Relaxed structures: Pmmn Cu3Al(100) on Fmmm Cs2P3(001)

2 cells of Cu3Al(100) on 1 of Cs2P3(001), with [011] along [110]; the film is strained by +4.7% and −2.1% in the plane and −0.8% along its normal. The learned potential PET-MAD placed the film on the substrate, for up to three pairs of terminations. DFT then relaxed up to 6 Å on each side of the interface, with the rest of the substrate held and the rest of the film rigid, and the same atoms of each slab alone.

The interface (12 Al, 12 Cs, 36 Cu and 18 P atoms), relaxed in r2SCAN+rVV10:
78
Lattice="6.8602 0 0 0.3927 6.849 0 0 0 50.4" pbc="T T F"
Cs 0.197 3.427 7.272
P 3.626 3.428 8.655
P 4.896 2.092 9.731
P 2.348 4.761 9.733
Cs 1.565 1.411 10.815
Cs 5.687 5.439 10.813
P 4.916 2.095 11.873
P 2.33 4.751 11.876
P 3.627 3.425 12.965
Cs 3.43 0 14.551
Cs 0.196 3.425 14.551
P 0 0 16.136
P 5.589 1.346 17.222
P 1.664 5.503 17.222
Cs 2.088 1.972 18.293
Cs 5.165 4.877 18.293
P 5.589 1.346 19.365
P 1.664 5.503 19.365
P 0 0 20.451
Cs 3.43 0 22.036
Cs 0.196 3.425 22.036
P 3.627 3.425 23.622
P 4.935 2.093 24.71
P 2.312 4.739 24.722
Cs 1.559 1.394 25.846
Cs 5.685 5.427 25.88
P 4.893 2.069 26.852
P 2.345 4.741 26.865
P 3.62 3.4 27.943
Cs 0.208 3.322 29.532
Al 3.622 3.339 32.699
Al 0.391 6.765 32.708
Cu 4.318 0.779 32.78
Cu 1.779 1.66 32.761
Cu 6.139 2.492 32.822
Cu 1.092 4.205 32.822
Cu 5.417 5.073 32.764
Cu 2.906 5.924 32.779
Al 2.777 0.602 34.784
Cu 0.26 1.448 34.828
Cu 4.6 2.298 34.837
Cu 2.076 3.163 34.826
Al 6.395 4.036 34.808
Cu 3.879 4.878 34.81
Cu 1.372 5.728 34.84
Cu 5.697 6.596 34.813
Cu 4.298 0.802 36.878
Cu 1.754 1.685 36.883
Cu 6.116 2.518 36.879
Al 3.588 3.378 36.873
Cu 1.066 4.227 36.88
Cu 5.374 5.117 36.883
Cu 2.883 5.944 36.877
Al 7.212 6.8 36.875
Al 2.78 0.6 38.941
Cu 0.247 1.463 38.941
Cu 4.594 2.309 38.941
Cu 2.062 3.178 38.945
Al 6.406 4.024 38.941
Cu 3.874 4.887 38.941
Cu 1.36 5.733 38.941
Cu 5.689 6.603 38.945
Cu 4.281 0.817 40.997
Cu 1.768 1.668 40.985
Cu 6.103 2.536 40.995
Al 3.573 3.39 41.002
Cu 1.047 4.242 40.997
Cu 5.395 5.092 40.985
Cu 2.869 5.96 40.995
Al 7.2 6.814 41.002
Cu 0.242 1.473 43.035
Cu 4.577 2.328 43.046
Cu 2.053 3.183 43.037
Cu 3.869 4.898 43.035
Cu 1.343 5.752 43.046
Cu 5.679 6.607 43.037
Al 2.76 0.619 43.134
Al 6.386 4.044 43.134

The slab of Fmmm Cs2P3(001) alone (12 Cs and 18 P atoms), relaxed in r2SCAN+rVV10:
30
Lattice="6.8602 0 0 0.3927 6.849 0 0 0 35.84" pbc="T T F"
Cs 0.197 3.427 6.9
P 3.626 3.428 8.283
P 4.896 2.092 9.359
P 2.348 4.761 9.361
Cs 1.565 1.411 10.443
Cs 5.687 5.439 10.441
P 4.916 2.095 11.501
P 2.33 4.751 11.504
P 3.627 3.425 12.593
Cs 3.43 0 14.179
Cs 0.196 3.425 14.179
P 0 0 15.764
P 5.589 1.346 16.85
P 1.664 5.503 16.85
Cs 2.088 1.972 17.922
Cs 5.165 4.877 17.922
P 5.589 1.346 18.993
P 1.664 5.503 18.993
P 0 0 20.079
Cs 3.43 0 21.664
Cs 0.196 3.425 21.664
P 3.627 3.425 23.25
P 4.957 2.123 24.343
P 2.304 4.735 24.339
Cs 1.597 1.425 25.389
Cs 5.658 5.43 25.386
P 4.879 2.053 26.492
P 2.372 4.799 26.488
P 3.629 3.43 27.584
Cs 0.199 3.431 28.833

The strained slab of Pmmn Cu3Al(100) alone (12 Al and 36 Cu atoms), relaxed in r2SCAN+rVV10:
48
Lattice="6.8602 0 0 0.3927 6.849 0 0 0 24" pbc="T T F"
Al 3.633 3.328 6.791
Al 0.399 6.752 6.791
Cu 4.331 0.765 6.882
Cu 1.796 1.64 6.858
Cu 6.152 2.484 6.883
Cu 1.097 4.19 6.883
Cu 5.422 5.065 6.858
Cu 2.918 5.909 6.883
Al 2.788 0.591 8.876
Cu 0.267 1.44 8.905
Cu 4.616 2.288 8.92
Cu 2.084 3.157 8.905
Al 6.414 4.016 8.876
Cu 3.893 4.865 8.905
Cu 1.382 5.712 8.92
Cu 5.71 6.581 8.905
Cu 4.314 0.786 10.964
Cu 1.769 1.671 10.969
Cu 6.132 2.504 10.964
Al 3.602 3.361 10.958
Cu 1.08 4.211 10.964
Cu 5.396 5.095 10.969
Cu 2.898 5.928 10.964
Al 7.229 6.786 10.958
Al 2.797 0.583 13.027
Cu 0.265 1.446 13.027
Cu 4.612 2.292 13.026
Cu 2.08 3.161 13.03
Al 6.424 4.007 13.027
Cu 3.891 4.871 13.027
Cu 1.378 5.716 13.026
Cu 5.706 6.586 13.03
Cu 4.299 0.801 15.082
Cu 1.786 1.651 15.07
Cu 6.12 2.519 15.081
Al 3.591 3.373 15.087
Cu 1.065 4.225 15.082
Cu 5.412 5.075 15.07
Cu 2.886 5.943 15.081
Al 7.218 6.798 15.087
Cu 0.26 1.456 17.12
Cu 4.595 2.311 17.132
Cu 2.07 3.166 17.122
Cu 3.886 4.881 17.12
Cu 1.361 5.735 17.132
Cu 5.697 6.59 17.122
Al 2.778 0.603 17.219
Al 6.404 4.027 17.219
